Relaxed structures: R-3m NaInSe2(10-14) on Fm-3m CaF2(110)

2 cells of NaInSe2(10-14) on 3 of CaF2(110), with [1-210] along [1-10]; the film is strained by −1.8% and −3.6% in the plane and +2.1% along its normal. The learned potential PET-MAD placed the film on the substrate, for up to three pairs of terminations. DFT then relaxed up to 6 Å on each side of the interface, with the rest of the substrate held and the rest of the film rigid, and the same atoms of each slab alone.

The interface (30 Ca, 60 F, 16 In, 16 Na and 32 Se atoms), relaxed in r2SCAN+rVV10:
154
Lattice="3.8374 0 0 0 16.2806 0 0 0 53.76" pbc="T T F"
F 0.003 1.426 6.555
F 0.003 4 6.563
F 0.003 6.853 6.555
F 0.003 9.427 6.563
F 0.003 12.28 6.555
F 0.003 14.853 6.563
Ca 1.921 2.713 6.743
Ca 1.921 8.14 6.743
Ca 1.921 13.567 6.743
Ca 0.001 0 8.414
Ca 0.001 5.427 8.414
Ca 0.001 10.854 8.414
F 1.921 1.349 8.517
F 1.921 4.078 8.519
F 1.921 6.775 8.517
F 1.921 9.505 8.519
F 1.921 12.202 8.517
F 1.921 14.932 8.519
F 0.001 1.355 10.4
Ca 1.919 2.713 10.436
F 0.001 4.071 10.402
F 0.001 6.782 10.4
Ca 1.919 8.14 10.436
F 0.001 9.498 10.402
F 0.001 12.208 10.4
Ca 1.919 13.567 10.436
F 0.001 14.925 10.402
Ca 0 0 12.331
F 1.919 1.357 12.331
F 1.919 4.07 12.331
Ca 0 5.427 12.331
F 1.919 6.784 12.331
F 1.919 9.497 12.331
Ca 0 10.854 12.331
F 1.919 12.21 12.331
F 1.919 14.924 12.331
F 0 1.357 14.249
Ca 1.919 2.713 14.249
F 0 4.07 14.249
F 0 6.784 14.249
Ca 1.919 8.14 14.249
F 0 9.497 14.249
F 0 12.21 14.249
Ca 1.919 13.567 14.249
F 0 14.924 14.249
Ca 0 0 16.168
F 1.919 1.357 16.168
F 1.919 4.07 16.168
Ca 0 5.427 16.168
F 1.919 6.784 16.168
F 1.919 9.497 16.168
Ca 0 10.854 16.168
F 1.919 12.21 16.168
F 1.919 14.924 16.168
F 0 1.357 18.086
Ca 1.919 2.713 18.086
F 0 4.07 18.086
F 0 6.784 18.086
Ca 1.919 8.14 18.086
F 0 9.497 18.086
F 0 12.21 18.086
Ca 1.919 13.567 18.086
F 0 14.924 18.086
Ca 0 0.027 19.996
Ca 0 5.409 19.985
F 1.918 6.774 19.974
F 1.918 9.503 19.999
Ca 0 10.847 19.967
F 1.918 12.202 19.983
F 1.919 14.935 19.988
F 1.918 1.373 20.062
F 1.918 4.047 20.051
F 3.837 6.812 21.813
Ca 1.918 8.129 21.927
F 3.837 9.485 21.896
F 3.837 12.2 21.877
Ca 1.918 13.548 21.899
F 0 14.906 21.858
F 3.837 1.379 21.988
F 3.837 4.072 21.957
Ca 1.918 2.744 22.106
Ca 3.836 5.529 23.7
F 1.918 6.724 23.652
Ca 3.835 10.814 23.698
Ca 3.837 16.2 23.725
F 1.918 12.152 23.796
F 1.918 14.848 23.784
F 1.918 1.218 24.038
F 1.918 4.192 23.985
F 1.918 9.505 23.966
Na 1.918 13.392 25.664
Se 3.836 7.283 26.341
Se 3.836 15.473 26.55
Se 3.836 2.92 26.624
Na 1.917 5.058 26.556
In 1.917 9.111 26.61
Se 3.836 11.059 26.61
In 1.917 1.045 26.76
Na 3.835 7.037 29.38
Se 1.916 9.203 29.379
Se 1.917 1.066 29.477
In 3.835 2.987 29.461
Se 1.916 4.884 29.543
In 3.835 11.129 29.488
Se 1.916 12.999 29.535
Na 3.835 15.142 29.454
Se 3.834 2.961 32.29
Se 3.834 11.102 32.29
Na 1.916 0.788 32.381
In 1.916 4.856 32.378
Na 1.916 8.928 32.381
In 1.916 12.996 32.378
Se 3.836 6.753 32.471
Se 3.836 14.893 32.471
Se 1.915 4.838 35.217
Se 1.915 12.979 35.217
Na 3.835 2.665 35.308
In 3.835 6.733 35.305
Na 3.835 10.805 35.308
In 3.835 14.873 35.305
Se 1.917 0.489 35.398
Se 1.917 8.63 35.398
Se 3.834 6.715 38.144
Se 3.834 14.855 38.144
In 1.916 0.469 38.232
Na 1.916 4.542 38.235
In 1.916 8.61 38.232
Na 1.916 12.682 38.235
Se 3.836 2.366 38.325
Se 3.836 10.506 38.325
Se 1.915 0.451 41.071
Se 1.915 8.592 41.071
In 3.835 2.346 41.159
Na 3.835 6.418 41.162
In 3.835 10.486 41.159
Na 3.835 14.559 41.162
Se 1.917 4.243 41.252
Se 1.917 12.383 41.252
Se 3.835 2.347 43.992
Se 3.837 6.175 44.033
Se 3.835 10.487 43.992
Se 3.837 14.315 44.033
In 1.918 4.232 44.105
In 1.918 12.372 44.105
Na 1.917 0.203 44.159
Na 1.917 8.343 44.159
In 0 6.307 46.715
In 0 14.447 46.715
Se 1.917 4.368 46.901
Se 1.917 12.508 46.901
Na 0.001 2.13 47.01
Na 0.001 10.27 47.01
Se 1.919 8.064 47.23
Se 1.919 16.204 47.23

The strained slab of R-3m NaInSe2(10-14) alone (16 In, 16 Na and 32 Se atoms), relaxed in r2SCAN+rVV10:
64
Lattice="3.8374 0 0 0 16.2806 0 0 0 34.56" pbc="T T F"
Se 3.835 7.307 6.812
Se 3.835 15.448 6.815
Na 1.916 5.098 7.057
Na 1.916 13.238 7.057
Se 3.833 2.858 7.161
Se 3.833 10.998 7.16
In 1.916 0.918 7.341
In 1.916 9.057 7.339
Na 3.833 7.01 9.885
Na 3.833 15.15 9.877
Se 1.914 1.039 10.024
In 3.833 2.983 9.952
Se 1.914 9.179 10.023
In 3.833 11.124 9.951
Se 1.915 4.869 10.065
Se 1.915 13.01 10.066
Se 3.832 2.976 12.808
Se 3.832 11.117 12.808
Na 1.914 0.803 12.898
In 1.914 4.871 12.895
Na 1.914 8.943 12.898
In 1.914 13.011 12.895
Se 3.834 6.768 12.989
Se 3.834 14.908 12.989
Se 1.913 4.853 15.735
Se 1.913 12.993 15.735
Na 3.833 2.68 15.825
In 3.833 6.748 15.822
Na 3.833 10.82 15.825
In 3.833 14.888 15.822
Se 1.915 0.504 15.916
Se 1.915 8.645 15.916
In 1.914 0.484 18.749
Se 3.832 6.73 18.662
In 1.914 8.624 18.749
Se 3.832 14.87 18.662
Se 3.834 2.381 18.843
Na 1.914 4.556 18.752
Se 3.834 10.521 18.843
Na 1.914 12.697 18.752
Se 1.913 0.466 21.589
Se 1.913 8.607 21.589
In 3.833 2.361 21.676
Na 3.833 6.433 21.679
In 3.833 10.501 21.676
Na 3.833 14.574 21.679
Se 1.915 4.258 21.77
Se 1.915 12.398 21.77
Se 3.833 2.362 24.509
Se 3.833 10.502 24.509
In 1.915 4.247 24.622
Se 3.834 6.19 24.55
In 1.915 12.387 24.622
Se 3.834 14.33 24.55
Na 1.915 0.218 24.677
Na 1.915 8.358 24.677
In 3.835 6.322 27.232
In 3.835 14.462 27.232
Se 1.915 4.383 27.419
Se 1.915 12.523 27.419
Na 3.836 2.145 27.527
Na 3.836 10.285 27.527
Se 1.917 8.079 27.748
Se 1.917 16.219 27.748
